Relaxed point defects in ScIn3Cu4Si4S16 (P-4)

Each is one defect in a periodic cell, named by the atoms that it adds and removes. Nearby atoms may have rearranged, and its site needn't be the most stable one. Unless it was free, the lattice is the bulk crystal's, which may come from another functional.

One interstitial Si atom (Cu8In6S32Sc2Si9, charge +3, atomic moments summing to 0.7 μB), relaxed in r2SCAN:
57
Lattice="-7.9306 -7.9306 0 7.9306 -7.9306 0 0 -7.9306 9.7312" pbc="T T T"
Cu -0.067 -11.938 0.034
In 3.868 -12.04 0.083
Sc -0.026 -7.806 0.058
S 5.831 -7.799 1.233
S -1.869 -4.169 1.21
S -1.934 -12.064 1.326
S -5.936 -8.282 1.301
S 2.065 -8.094 1.272
S -2.139 -7.811 1.306
S 1.791 -3.986 1.252
S 1.79 -11.73 1.358
Si -2.079 -5.981 2.341
Si -2.032 -13.93 2.369
Si -6.008 -10.116 2.368
Si 1.947 -9.884 2.432
S -0.185 -14.027 3.438
S -3.873 -13.827 3.433
S 3.983 -13.769 3.361
S -4.155 -10.185 3.43
S 3.796 -10.005 3.485
S 0.122 -9.737 3.518
S -0.387 -5.81 3.667
S 0.219 -17.947 3.761
Si 6.731 -11.708 4.079
In -3.883 -8.01 4.54
Cu -0.184 -15.884 4.746
Cu 4.219 -11.929 4.72
Cu -3.967 -12.006 4.809
In -0.007 -11.91 4.767
In 3.891 -7.924 4.827
Cu -0.056 -7.866 4.88
S 1.867 -15.722 5.925
S -5.967 -12.231 5.897
S 2.176 -12.177 6.004
S -2.122 -11.849 6.12
S -1.977 -8.121 6.135
S -1.922 -16.032 6.174
S 6.034 -11.839 6.193
S 1.815 -7.744 6.183
In 1.9 -18.008 7.053
Si -2.021 -10.002 7.135
Si -2.031 -17.867 7.202
Si 2.024 -13.894 7.225
Si -5.977 -13.87 7.305
S 0.169 -13.838 8.238
S 3.849 -14.057 8.281
S 0.157 -21.688 8.417
S -3.798 -17.812 8.353
S 4.07 -17.811 8.415
S -4.141 -14.045 8.384
S -0.302 -10.064 8.355
S -0.216 -17.93 8.495
Cu -0.023 -11.983 9.576
Sc -0.031 -7.958 9.649
Cu -4.056 -15.937 9.713
Cu 3.933 -15.849 9.701
In 3.928 -11.988 9.694

One interstitial In atom (Cu8In7S32Sc2Si8, charge +3), relaxed in r2SCAN:
57
Lattice="-7.9306 -7.9306 0 7.9306 -7.9306 0 0 -7.9306 9.7312" pbc="T T T"
Cu -0.064 -11.876 0.045
In 3.945 -11.857 0.032
Sc 7.867 -7.948 0.037
Cu -3.916 -7.952 0.053
S 1.864 -8.221 1.023
S 1.879 -3.803 1.187
S 1.84 -11.705 1.343
S -5.845 -8.227 1.27
S 5.731 -7.749 1.28
S -1.937 -12.007 1.384
S -2.023 -7.818 1.356
S -1.875 -4.098 1.367
In 1.899 -6.111 2.267
Si -2.037 -13.89 2.364
Si 1.936 -9.883 2.435
Si -2.048 -5.962 2.355
Si -5.919 -9.929 2.51
S 0.139 -17.792 3.507
S -0.282 -14.006 3.541
S 4.116 -13.796 3.507
S -4.092 -10.069 3.543
S 3.805 -9.984 3.478
S 0.119 -9.78 3.526
S -3.869 -13.8 3.651
S -0.227 -6.059 3.669
Cu 0.034 -15.886 4.804
Cu 3.901 -11.892 4.766
Cu -3.968 -11.865 4.925
In -0.016 -11.878 4.859
Cu -0.012 -7.999 4.943
In -3.97 -7.948 4.875
In 0.04 -19.752 5.035
In 3.896 -8.056 5.009
S 5.764 -11.892 6.129
S -1.826 -16.156 6.183
S 1.848 -15.716 6.177
S 2.098 -12.043 6.15
S -2.094 -11.793 6.212
S -1.896 -8.092 6.227
S -5.788 -12.065 6.279
S 1.825 -7.799 6.291
Si -1.988 -18.054 7.244
Si 1.982 -13.87 7.232
Si -2.013 -9.945 7.29
Si -5.932 -13.895 7.374
S 4.069 -17.767 8.347
S -3.812 -17.723 8.327
S 3.808 -14.036 8.336
S -0.251 -17.944 8.431
S -0.2 -9.988 8.401
S 0.216 -21.705 8.508
S -4.068 -14.005 8.455
S 0.248 -13.713 8.464
Sc -1.18 -15.651 8.767
In 4.069 -11.929 9.566
Cu 3.878 -15.917 9.685
Cu -0.103 -11.833 9.694

One interstitial In atom (Cu8In7S32Sc2Si8, charge +1), loosely relaxed in r2SCAN:
57
Lattice="-7.9306 -7.9306 0 7.9306 -7.9306 0 0 -7.9306 9.7312" pbc="T T T"
Cu -0.008 -11.908 0.037
In 3.886 -3.941 0.019
Cu 0.002 -3.795 0.035
Sc 0.025 -15.858 0.161
S -1.903 -7.401 0.841
S 1.894 -11.725 1.327
S 2.06 -8.068 1.314
S 5.779 -7.658 1.275
S -1.9 -3.945 1.316
S -1.913 -12.034 1.352
S -5.753 -8.128 1.405
S 1.834 -3.802 1.415
Si -1.926 -5.815 2.315
Si 2.131 -9.901 2.39
Si -2.056 -13.867 2.493
Si -6.103 -9.9 2.52
In -2.132 -9.473 2.764
S -0.09 -17.684 3.443
S 4.15 -13.785 3.391
S -0.205 -13.985 3.543
S 3.971 -9.979 3.456
S -0.147 -6.017 3.464
S -3.885 -13.765 3.57
S 0.455 -9.799 3.715
S -4.693 -10.105 4.078
Cu 4.063 -11.897 4.732
In -0.022 -19.777 4.849
Cu -0.081 -15.87 4.882
In 3.906 -15.757 4.921
In 3.929 -7.949 4.914
Cu -0.07 -7.823 4.866
Cu -3.964 -12.077 5.049
In 0.045 -11.949 4.952
S 2.221 -11.974 6.096
S 1.788 -15.576 6.243
S 5.824 -11.798 6.195
S -2.072 -11.68 6.215
S -1.899 -7.999 6.217
S 1.814 -7.785 6.219
S -1.902 -16.029 6.267
S -5.917 -12.091 6.278
Si -2.012 -17.901 7.293
Si 2.011 -13.72 7.275
Si -1.992 -9.835 7.308
Si -6.032 -13.911 7.351
S -0.229 -17.997 8.437
S -3.857 -17.758 8.371
S 4.087 -17.693 8.356
S -4.168 -13.999 8.38
S 3.825 -13.931 8.382
S 0.222 -13.545 8.373
S -0.183 -9.893 8.421
S 0.127 -21.766 8.521
Sc 0.233 -15.777 9.398
Cu -3.971 -15.897 9.696
Cu 3.89 -15.821 9.697
In -3.974 -11.885 9.663

One interstitial In atom (Cu8In7S32Sc2Si8, charge +2, atomic moments summing to 0.7 μB), relaxed in r2SCAN:
57
Lattice="-7.9306 -7.9306 0 7.9306 -7.9306 0 0 -7.9306 9.7312" pbc="T T T"
Cu -0.085 -12.055 0.048
Sc -0.065 -15.875 0.124
S 1.823 -8.432 0.899
S 1.856 -3.634 1.178
S 1.826 -11.893 1.343
S -5.824 -8.06 1.318
S -2.063 -7.768 1.269
S 5.698 -7.727 1.336
S -1.92 -4.096 1.335
S -1.937 -12.037 1.41
In 2.014 -6.098 2.195
Si 1.864 -10.039 2.372
Si -2.064 -5.95 2.358
Si -2.016 -13.888 2.459
Si -5.917 -9.821 2.476
S 3.737 -9.961 3.403
S 0.148 -17.722 3.502
S -0.191 -14.011 3.533
S 4.07 -13.784 3.477
S 0.075 -9.828 3.483
S -4.119 -10.03 3.566
S -0.272 -6.057 3.616
S -3.734 -13.776 3.793
Cu 3.89 -11.846 4.715
In -0.035 -19.753 4.943
Cu -0.006 -15.868 4.865
In 3.953 -15.841 4.882
In -0.055 -11.9 4.88
Cu -0.036 -8.003 4.866
Cu -4.011 -11.814 4.98
In 3.958 -8.068 5.019
S 2.089 -12.012 6.125
S 5.716 -11.819 6.086
S 1.843 -15.667 6.215
S -5.883 -12.084 6.236
S -1.895 -8.078 6.207
S 1.813 -7.809 6.197
S -1.812 -16.096 6.266
S -2.111 -11.762 6.253
Si -2.015 -17.991 7.255
Si -5.996 -13.924 7.325
Si 1.981 -13.809 7.254
Si -2.007 -9.904 7.303
S -3.84 -17.739 8.333
S 3.818 -13.977 8.347
S 0.117 -21.817 8.427
S -0.23 -18.186 8.359
S 4.083 -17.738 8.371
S -4.139 -14.013 8.365
S -0.204 -9.941 8.423
S 0.236 -13.689 8.464
Sc -0.31 -15.928 9.296
In 4.032 -11.883 9.634
In 3.914 -19.837 9.692
Cu -3.953 -15.881 9.71
Cu 3.878 -15.826 9.687
Cu -0.118 -11.808 9.705

S in place of one Cu atom (Cu7In6S33Sc2Si8, charge +3), loosely relaxed in r2SCAN:
56
Lattice="-7.9306 -7.9306 0 7.9306 -7.9306 0 0 -7.9306 9.7312" pbc="T T T"
Sc -7.923 -7.926 0.003
Cu -0.015 -3.953 0.035
In -3.964 -11.9 0.051
Cu 0.004 -11.937 0.05
S -5.823 -8.058 1.315
S 2.123 -8.143 1.283
S 5.834 -7.769 1.294
S -2.13 -7.693 1.264
S -1.872 -12.042 1.373
S 1.901 -11.806 1.365
S -1.898 -4.048 1.369
S 1.87 -3.797 1.36
Si -2.013 -13.901 2.413
Si -5.915 -9.871 2.41
Si 1.958 -9.946 2.371
Si -1.947 -5.907 2.371
S 0.173 -17.684 3.495
S -0.174 -14.029 3.504
S 4.088 -13.868 3.52
S -3.851 -13.749 3.504
S -4.09 -10.032 3.516
S 3.865 -9.904 3.501
S 0.176 -9.776 3.504
S -0.165 -6.092 3.501
In -7.761 -11.893 4.699
In -0.139 -11.902 4.732
Cu -0.007 -15.858 4.866
Cu -3.959 -11.894 4.881
S 3.987 -11.883 4.882
Cu -0.002 -7.932 4.868
In -3.964 -15.701 4.993
In -3.955 -8.08 5.006
S -1.842 -16.021 6.224
S 1.843 -15.686 6.211
S -5.822 -12.03 6.208
S 1.983 -12.004 6.242
S -2.098 -11.779 6.217
S 5.921 -11.783 6.188
S -1.824 -8.097 6.23
S 1.836 -7.767 6.216
Si -2.029 -17.806 7.347
Si -5.975 -13.861 7.309
Si -1.951 -9.938 7.315
Si 2.014 -13.915 7.361
S 0.148 -21.698 8.412
S -0.234 -18.018 8.439
S -3.883 -17.767 8.351
S 4.122 -17.737 8.355
S -4.119 -13.988 8.355
S 3.874 -13.966 8.362
S -0.15 -10.027 8.432
S 0.223 -13.763 8.466
Cu -3.994 -15.876 9.673
Sc -0.003 -15.895 9.728
Cu 3.977 -15.856 9.686
In -3.965 -11.898 9.68

S in place of one Cu atom (Cu7In6S33Sc2Si8, charge +1), relaxed in r2SCAN:
56
Lattice="-7.9306 -7.9306 0 7.9306 -7.9306 0 0 -7.9306 9.7312" pbc="T T T"
Cu -0.061 -11.962 0.022
In 3.921 -4.02 0.023
Cu -0.003 -3.925 0.039
Sc -0.025 -15.852 0.093
S 1.861 -8.082 1.076
S 5.748 -7.661 1.239
S 1.831 -11.752 1.313
S -5.814 -8.078 1.332
S -1.892 -4.079 1.347
S -1.919 -11.998 1.351
S -2.184 -7.72 1.415
S 1.87 -3.795 1.39
Si 1.863 -9.838 2.284
Si -2.052 -13.842 2.424
Si -5.912 -9.875 2.448
Si -1.869 -5.898 2.421
S 3.743 -9.782 3.205
S 0.166 -17.724 3.515
S -0.219 -13.989 3.5
S -3.856 -13.696 3.549
S 0.093 -9.779 3.472
S -0.047 -6.076 3.493
S -4.106 -9.963 3.594
S 4.35 -13.66 3.825
S 4.888 -11.868 4.692
Cu -0.051 -15.841 4.825
In -7.683 -11.913 4.786
In -0.01 -11.875 4.83
In 3.873 -7.911 4.773
Cu -3.898 -11.837 4.886
Cu -0.008 -7.934 4.859
In 3.876 -16 5.196
S -1.937 -16.249 6.076
S 2.022 -12.062 6.158
S -2.06 -11.742 6.23
S 1.861 -7.79 6.201
S 1.706 -15.688 6.275
S -5.729 -12.057 6.26
S -1.83 -8.082 6.255
S 6.155 -12.091 6.406
Si -2.017 -17.961 7.318
Si -5.897 -13.909 7.314
Si 1.842 -13.794 7.3
Si -1.935 -9.932 7.343
S -3.855 -17.817 8.349
S 3.712 -13.969 8.34
S -0.216 -18.045 8.393
S 4.139 -17.731 8.396
S -4.055 -14.023 8.384
S 0.241 -21.759 8.458
S 0.065 -13.732 8.457
S -0.146 -9.979 8.478
Sc -0.239 -15.872 9.605
In 3.928 -19.837 9.716
Cu -3.966 -15.905 9.695
Cu 3.853 -15.826 9.68

S in place of one Sc atom (Cu8In6S33ScSi8, charge +1), relaxed in r2SCAN:
56
Lattice="-7.9306 -7.9306 0 7.9306 -7.9306 0 0 -7.9306 9.7312" pbc="T T T"
In -3.92 -11.912 0.027
Sc -0.048 -7.93 0.005
Cu 4.013 -7.827 0.142
Cu -0.013 -4.007 0.05
S -5.991 -8.31 0.981
S -1.828 -12.084 1.334
S 1.877 -11.738 1.329
S 2.045 -8.088 1.303
S -2.164 -7.714 1.273
S -1.899 -4.079 1.36
S 1.893 -3.916 1.38
S 5.709 -7.827 1.569
Si -6.011 -10.011 2.431
Si 1.984 -9.901 2.419
Si -2.046 -5.926 2.427
Si -1.988 -13.891 2.471
S -4.137 -9.891 3.438
S 0.129 -17.719 3.516
S -0.132 -13.993 3.542
S 4.05 -13.755 3.516
S 3.783 -10.024 3.548
S 0.146 -9.798 3.499
S -0.21 -6.072 3.503
S -3.792 -13.675 3.612
In 0.049 -11.895 4.831
Cu -3.904 -11.743 4.832
Cu 0.01 -7.934 4.843
In -0.016 -3.983 4.849
In -3.958 -15.839 4.851
Cu 0.01 -15.85 4.891
In 3.979 -15.797 4.933
Cu 3.96 -11.891 4.873
S -5.792 -12.037 6.106
S -1.862 -16.047 6.207
S 1.868 -15.705 6.241
S 2.105 -12.045 6.221
S 5.832 -11.785 6.188
S -2.033 -11.656 6.232
S -1.815 -8.023 6.241
S 1.875 -7.747 6.177
Si -1.994 -17.884 7.281
Si 1.984 -13.865 7.325
Si -5.965 -13.833 7.257
Si -1.946 -9.837 7.326
S 0.162 -21.604 8.295
S -0.206 -17.946 8.435
S -3.839 -17.782 8.357
S 3.82 -13.99 8.411
S -4.125 -13.95 8.355
S 0.163 -13.78 8.426
S 4.212 -17.669 8.467
S -0.01 -10.083 8.457
Cu -3.972 -15.853 9.612
Cu 0.051 -19.859 9.657
In 3.956 -19.81 9.722
S 0.127 -8.331 9.693

S in place of one Sc atom (Cu8In6S33ScSi8, charge -1), relaxed in r2SCAN:
56
Lattice="-7.9306 -7.9306 0 7.9306 -7.9306 0 0 -7.9306 9.7312" pbc="T T T"
Cu -4.005 -8.042 0.101
Sc 0.071 -7.909 0.061
S -0.009 -15.107 0.283
S 6.022 -7.554 1.056
S -1.879 -11.953 1.336
S 1.867 -11.774 1.34
S 2.196 -8.157 1.307
S -2.049 -7.732 1.28
S -1.863 -4.126 1.307
S 1.831 -3.808 1.278
S -5.687 -8.07 1.585
Si -1.953 -13.784 2.42
Si 2.037 -9.954 2.443
Si -5.918 -9.932 2.428
Si -1.979 -5.942 2.419
S -3.842 -13.843 3.416
S 0.145 -17.751 3.501
S 0.216 -9.814 3.544
S -0.148 -6.059 3.519
S -0.18 -13.951 3.567
S 4.161 -13.767 3.552
S -4.155 -10.211 3.606
S 3.854 -10.04 3.556
Cu -0.016 -15.872 4.838
In 7.915 -11.878 4.843
In -3.958 -8.025 4.76
Cu -4.024 -12.074 4.893
Cu 4.013 -11.909 4.88
Cu -0.046 -7.93 4.865
In 3.921 -7.927 4.895
In -0.024 -11.877 4.976
S 1.888 -15.719 6.137
S -1.891 -15.986 6.186
S -5.882 -12.092 6.227
S 2.141 -12.091 6.179
S -2.165 -11.873 6.188
S 5.85 -11.725 6.229
S -1.91 -8.192 6.154
S 1.807 -7.788 6.215
Si -1.995 -17.808 7.297
Si -6.062 -13.902 7.335
Si 2.02 -13.916 7.264
Si -1.916 -10.032 7.296
S -0.038 -21.553 8.314
S -0.138 -10.085 8.285
S -0.18 -17.844 8.403
S 4.131 -17.801 8.355
S -3.827 -17.733 8.384
S 3.85 -14.003 8.366
S 0.235 -13.834 8.412
S -4.287 -14.065 8.496
Cu -0.063 -11.891 9.621
Cu 0.025 -19.703 9.696
Cu 4.037 -15.917 9.654
In -3.97 -11.919 9.724
In 3.933 -11.901 9.727

S in place of one Sc atom (Cu8In6S33ScSi8, charge -3), loosely relaxed in r2SCAN:
56
Lattice="-7.9306 -7.9306 0 7.9306 -7.9306 0 0 -7.9306 9.7312" pbc="T T T"
Cu -4.037 -7.946 0.037
Cu 3.706 -7.97 0.105
S -2.037 -7.709 1.214
S -1.798 -4.111 1.238
S -1.841 -12.077 1.277
S -5.863 -8.003 1.345
S 1.879 -3.758 1.298
S 1.862 -11.727 1.367
S 5.616 -7.821 1.416
S 1.948 -8.087 1.514
Si -5.895 -9.779 2.335
Si -1.96 -13.879 2.425
Si -1.935 -5.923 2.365
Si 1.934 -9.957 2.547
S 0.206 -17.726 3.498
S 4.179 -13.789 3.469
S -3.806 -13.719 3.521
S -4.079 -10.062 3.479
S -0.152 -6.044 3.529
S -0.213 -13.88 3.643
S 3.786 -10.033 3.596
S 0.133 -9.86 3.673
Cu 0.044 -15.842 4.812
Cu 4.088 -11.947 4.815
In -3.836 -8.002 4.821
In -3.979 -15.799 4.865
In -7.873 -11.862 4.86
Cu -3.92 -11.858 4.881
Cu -0.049 -7.911 4.923
In -0.128 -11.805 5.28
S 1.947 -15.769 6.13
S 2.212 -12.218 6.094
S -1.85 -16.047 6.157
S -5.796 -12.035 6.156
S 5.877 -11.771 6.203
S 1.882 -7.688 6.175
S -1.863 -7.963 6.312
S -2.272 -11.562 6.375
Si -1.984 -17.858 7.273
Si 2.061 -13.969 7.261
Si -6.025 -13.808 7.365
Si -1.833 -9.664 7.718
S 0.219 -10.265 7.913
S 0.175 -21.702 8.421
S -0.181 -17.937 8.395
S -3.797 -17.731 8.382
S 3.992 -17.686 8.431
S -4.135 -13.968 8.404
S 0.248 -13.851 8.36
S 3.823 -14.056 8.452
Cu 0.07 -11.851 9.558
Cu 0.074 -19.833 9.661
In 3.96 -19.795 9.713
S 6.953 -16.707 9.657
Sc 0.049 -15.887 9.704
In 3.962 -11.905 9.728

S in place of one Sc atom (Cu8In6S33ScSi8, charge -5), loosely relaxed in r2SCAN:
56
Lattice="-7.9306 -7.9306 0 7.9306 -7.9306 0 0 -7.9306 9.7312" pbc="T T T"
Cu 0.037 -3.808 0.13
Cu -3.948 -8.018 0.206
S 0.533 -15.756 1.009
S 5.639 -7.587 1.027
S 2.096 -8.118 1.12
S 1.862 -11.726 1.197
S -1.99 -7.655 1.338
S -1.856 -11.894 1.362
S -1.867 -4.103 1.381
S 1.848 -3.723 1.578
S -5.543 -8.052 1.804
Si -2.029 -13.842 2.167
Si 2.006 -9.902 2.282
Si -1.962 -5.9 2.539
Si -5.908 -9.938 2.715
S -0.175 -14.071 3.275
S 3.812 -9.962 3.422
S 0.233 -9.775 3.421
S -3.777 -13.669 3.471
S -0.144 -5.98 3.649
S 0.083 -17.764 3.672
S 4.194 -13.777 3.672
S -4.115 -9.997 3.878
Cu -0.351 -15.796 4.723
In -0.158 -12.01 4.652
In 3.917 -7.819 4.742
Cu 3.854 -11.803 4.8
Cu 0.182 -7.941 4.777
Cu -3.788 -11.955 4.969
In 0.01 -19.788 5.145
In 3.919 -15.811 5.298
S 1.462 -15.678 6.038
S 1.978 -12.059 6.038
S -1.666 -8.484 5.994
S -2.028 -15.868 6.231
S -5.694 -12.088 6.21
S 5.676 -11.546 6.163
S 1.919 -7.766 6.199
S -2.006 -12.028 6.329
Si 1.979 -13.924 7.086
Si -2.162 -17.705 7.346
Si -6.1 -13.856 7.345
Si -1.731 -10.127 7.329
S 3.994 -14.419 7.536
S -0.067 -21.596 8.07
S 4.243 -17.844 8.288
S -0.303 -17.887 8.38
S -0.038 -10.037 8.429
S -3.888 -17.66 8.489
S -4.326 -14.078 8.57
S 0.521 -13.68 8.622
Cu 3.903 -15.799 9.381
Cu -0.087 -19.92 9.608
Sc -0.005 -15.816 9.637
In 3.834 -12.277 9.57
In -3.915 -11.923 9.688

S in place of one Sc atom (Cu8In6S33ScSi8, charge -2, atomic moments summing to 0.7 μB), loosely relaxed in r2SCAN:
56
Lattice="-7.9306 -7.9306 0 7.9306 -7.9306 0 0 -7.9306 9.7312" pbc="T T T"
In -3.962 -11.894 0.021
Cu -4.033 -7.964 0.087
Cu 3.874 -7.894 0.104
S -1.872 -12.061 1.34
S 1.875 -11.73 1.325
S -2.06 -7.688 1.271
S -1.828 -4.08 1.294
S -5.881 -8.056 1.362
S 1.995 -8.094 1.383
S 1.905 -3.801 1.37
S 5.677 -7.768 1.482
Si -5.91 -9.812 2.394
Si -1.949 -5.9 2.415
Si -2.052 -13.894 2.45
Si 1.955 -9.928 2.462
S 0.186 -17.746 3.538
S 4.155 -13.748 3.506
S -4.098 -10.059 3.549
S -0.144 -6.027 3.54
S -0.212 -13.961 3.564
S -3.832 -13.657 3.639
S 3.778 -10.015 3.558
S 0.138 -9.827 3.568
Cu 0.004 -15.862 4.844
In -3.974 -15.807 4.847
Cu 3.982 -11.892 4.846
In -3.9 -7.961 4.806
In 0.043 -19.798 4.913
In -0.121 -11.914 4.94
Cu 0.008 -7.921 4.871
Cu -3.921 -11.817 4.984
S 1.912 -15.713 6.148
S 2.095 -12.11 6.134
S -1.87 -16.048 6.19
S -5.809 -12.047 6.242
S 5.824 -11.757 6.194
S -1.845 -8.006 6.198
S 1.88 -7.745 6.196
S -2.123 -11.601 6.333
Si -2.012 -17.866 7.298
Si 2.018 -13.906 7.268
Si -6.022 -13.864 7.369
Si -1.806 -9.721 7.518
S 0.244 -10.272 8.139
S 0.114 -21.714 8.376
S -0.219 -17.971 8.437
S -3.824 -17.726 8.408
S -4.153 -14.002 8.429
S 3.805 -14.005 8.419
S 0.201 -13.829 8.376
S 4.156 -17.684 8.459
S -0.644 -8.682 9.203
Cu 0.025 -19.9 9.696
Sc -0.005 -15.887 9.708
Cu 0.082 -11.961 9.699
In -3.958 -11.886 9.701

S in place of one Sc atom (Cu8In6S33ScSi8, charge -4, atomic moments summing to 0.7 μB), loosely relaxed in r2SCAN:
56
Lattice="-7.9306 -7.9306 0 7.9306 -7.9306 0 0 -7.9306 9.7312" pbc="T T T"
Cu 3.902 -7.937 0.026
Cu -3.812 -7.967 0.125
S 1.012 -15.244 0.611
S -1.865 -12.089 1.337
S 1.793 -11.747 1.282
S 2.01 -8.119 1.299
S 5.745 -7.833 1.299
S -1.875 -4.085 1.313
S 1.798 -3.831 1.321
S -1.956 -7.672 1.37
S -5.452 -8.099 1.736
Si -2.038 -13.994 2.296
Si 1.911 -9.937 2.397
Si -5.917 -10.05 2.503
Si -1.926 -5.859 2.479
S -0.222 -14.011 3.493
S -3.858 -13.743 3.47
S 3.737 -10.004 3.494
S 0.159 -17.819 3.577
S 4.195 -13.712 3.582
S -4.077 -10.194 3.58
S 0.134 -9.838 3.559
S -0.14 -5.999 3.628
In -4.025 -8.007 4.738
Cu -0.051 -15.885 4.754
Cu 3.916 -11.826 4.837
In 3.908 -7.867 4.8
Cu -3.898 -12.025 4.91
In -0.088 -11.98 4.87
Cu -0.018 -7.928 4.893
In 0.025 -19.824 5.108
S -1.891 -15.926 6.114
S 1.8 -15.754 6.075
S 2.076 -12.124 6.137
S -1.94 -8.223 6.088
S -5.722 -12.066 6.233
S 5.724 -11.58 6.17
S 1.858 -7.756 6.19
S -2.108 -11.849 6.263
Si 2.039 -13.966 7.223
Si -2.083 -17.694 7.288
Si -1.92 -9.981 7.345
Si -6.095 -13.872 7.374
S -0.094 -21.575 8.03
S 3.88 -14.232 8.174
S -3.88 -17.536 8.337
S -0.288 -17.904 8.413
S 4.105 -17.778 8.377
S 0.279 -13.758 8.412
S -0.179 -9.917 8.387
S -4.227 -14.022 8.47
Cu -0.074 -19.966 9.623
In 3.954 -11.969 9.552
In 3.924 -19.84 9.718
Sc 0.007 -15.829 9.663
Cu -0.063 -11.765 9.656

S in place of one In atom (Cu8In5S33Sc2Si8, charge +1), relaxed in r2SCAN:
56
Lattice="-7.9306 -7.9306 0 7.9306 -7.9306 0 0 -7.9306 9.7312" pbc="T T T"
Cu 0.055 -11.861 0.001
Cu -0.037 -4.053 0.04
In -3.965 -11.86 0.082
Sc 0.007 -8.149 0.513
S 2.44 -8.132 1.084
S 1.936 -11.756 1.33
S 6.05 -7.661 1.331
S -2.288 -7.615 1.267
S -1.943 -4.035 1.346
S -1.809 -11.988 1.379
S -5.939 -8.06 1.357
S 1.851 -3.807 1.376
Si 2.1 -9.839 2.292
Si -2.12 -5.867 2.428
Si -1.947 -13.796 2.46
Si -5.974 -9.894 2.452
S 0.155 -9.433 2.957
S 0.115 -17.695 3.532
S -3.763 -13.747 3.537
S -4.136 -10.004 3.529
S -0.263 -5.979 3.483
S 4.021 -13.742 3.606
S 3.766 -10.032 3.615
S -0.056 -14.006 3.708
Cu 0.039 -7.927 4.661
In -3.956 -15.849 4.882
S 0.122 -12.258 4.903
Cu 3.913 -11.881 4.931
Cu -3.908 -11.835 4.94
In 7.843 -11.849 4.863
In -3.931 -7.939 4.911
Cu 0.004 -15.895 4.97
S 1.862 -12.358 6.004
S -5.866 -12.003 6.123
S -1.756 -8.217 6.101
S 1.823 -7.727 6.12
S -1.896 -15.979 6.269
S 1.898 -15.884 6.301
S -2.191 -11.909 6.329
S 5.78 -11.704 6.262
Si -5.986 -13.828 7.223
Si -1.906 -10.021 7.239
Si -2.024 -17.803 7.378
Si 1.883 -14.101 7.447
S 4.206 -17.705 8.334
S -4.16 -13.983 8.31
S 3.841 -13.868 8.274
S 0.168 -21.65 8.375
S -3.898 -17.728 8.408
S -0.127 -10.134 8.395
S -0.24 -17.875 8.524
S 0.197 -14.002 8.678
Cu 4.282 -15.77 9.571
Sc 0.078 -7.951 9.559
Cu -4.157 -15.817 9.689
In -3.973 -11.894 9.65

Cu in place of one S atom (Cu9In6S31Sc2Si8, charge +1), relaxed in r2SCAN:
56
Lattice="-7.9306 -7.9306 0 7.9306 -7.9306 0 0 -7.9306 9.7312" pbc="T T T"
In -3.972 -11.865 0.06
Sc 0.019 -7.896 0.11
Cu -0.084 -3.847 0.119
S -1.845 -12.053 1.344
S 1.893 -11.765 1.291
S -5.843 -8.088 1.322
S 2.184 -8.105 1.303
S 5.889 -7.766 1.293
S -2.142 -7.554 1.262
S 1.844 -3.788 1.389
S -2.106 -3.879 1.538
Si -1.98 -13.888 2.437
Si 2.139 -9.929 2.389
Si -5.928 -9.881 2.462
Si -2.104 -5.85 2.512
Cu 4.348 -10.456 2.979
S -0.128 -13.99 3.505
S -3.793 -13.844 3.525
S 0.333 -9.79 3.521
S -0.251 -6.003 3.535
S 0.185 -17.679 3.579
S 3.966 -13.773 3.56
S -4.098 -10.01 3.554
In 3.959 -8.258 4.538
Cu -3.909 -11.94 4.808
In 0.018 -11.897 4.827
Cu 0.011 -7.912 4.837
Cu -0.047 -15.803 4.929
In -7.866 -11.857 4.885
In 3.907 -15.885 4.955
Cu 4.012 -12.206 5.128
S -1.98 -16.023 6.117
S 1.934 -7.809 6.075
S -5.757 -12.061 6.155
S -2.057 -11.753 6.169
S 5.871 -11.701 6.194
S -1.851 -8.075 6.171
S 1.802 -15.627 6.275
S 2.066 -11.976 6.266
Si -5.851 -13.922 7.186
Si -2.024 -17.792 7.307
Si -1.969 -9.913 7.251
Si 1.949 -13.805 7.384
S 4.109 -17.706 8.309
S -4.024 -14.021 8.301
S 0.289 -21.709 8.359
S -3.856 -17.733 8.396
S 3.816 -13.938 8.409
S -0.206 -10.002 8.437
S -0.241 -17.874 8.464
S 0.163 -13.724 8.556
In -4.032 -11.906 9.556
Cu -0.003 -19.851 9.681
Sc -7.888 -15.837 9.696
Cu -4.006 -15.85 9.701
Cu 4.027 -15.849 9.687

Cu in place of one S atom (Cu9In6S31Sc2Si8, charge -1), loosely relaxed in r2SCAN:
56
Lattice="-7.9306 -7.9306 0 7.9306 -7.9306 0 0 -7.9306 9.7312" pbc="T T T"
Cu -0.137 -12.289 0.032
Cu -3.973 -7.937 0.018
In -4.015 -11.875 0.15
Sc -0.067 -15.792 0.163
Cu -0.098 -3.71 0.184
S 1.834 -8.191 0.959
S 1.771 -11.926 1.216
S -2.033 -7.521 1.163
S -1.921 -12.149 1.441
S -5.835 -8.085 1.355
S 5.685 -7.809 1.373
S -2.086 -3.85 1.484
S 1.812 -3.766 1.482
Si 2.151 -9.99 2.157
Si -2.024 -5.827 2.429
Si -5.937 -9.848 2.53
Si -2.143 -13.947 2.572
Cu 4.359 -10.185 2.74
S 0.32 -9.799 3.385
S 4.043 -13.756 3.485
S -0.22 -6.001 3.532
S -0.255 -14.058 3.608
S -4.127 -10 3.639
S 0.179 -17.648 3.657
S -3.874 -13.874 3.712
In 0.024 -11.829 4.735
In 4.261 -8.448 4.722
Cu 0.089 -7.987 4.78
In 0.044 -19.809 4.913
In 3.973 -15.811 4.936
Cu 4.043 -12.038 4.919
Cu -3.935 -11.931 4.917
Cu -0.084 -15.843 5.075
S 2.132 -11.892 6.115
S -1.799 -8.081 6.131
S 1.971 -7.825 6.065
S -5.823 -12.086 6.249
S -2.018 -11.709 6.184
S 5.842 -11.686 6.165
S 1.878 -15.526 6.286
S -1.662 -15.945 6.733
Si -5.933 -14.007 7.206
Si 2.023 -13.654 7.323
Si -1.948 -9.877 7.279
Si -1.93 -17.91 7.465
S 0.132 -21.901 8.287
S 4.131 -17.691 8.327
S -4.126 -14.032 8.353
S 3.861 -13.863 8.39
S -3.832 -17.784 8.465
S 0.276 -13.48 8.493
S -0.188 -9.878 8.484
S -0.231 -18.229 8.634
Sc -0.16 -15.82 9.243
In 3.822 -19.829 9.602
Cu 3.846 -15.781 9.68
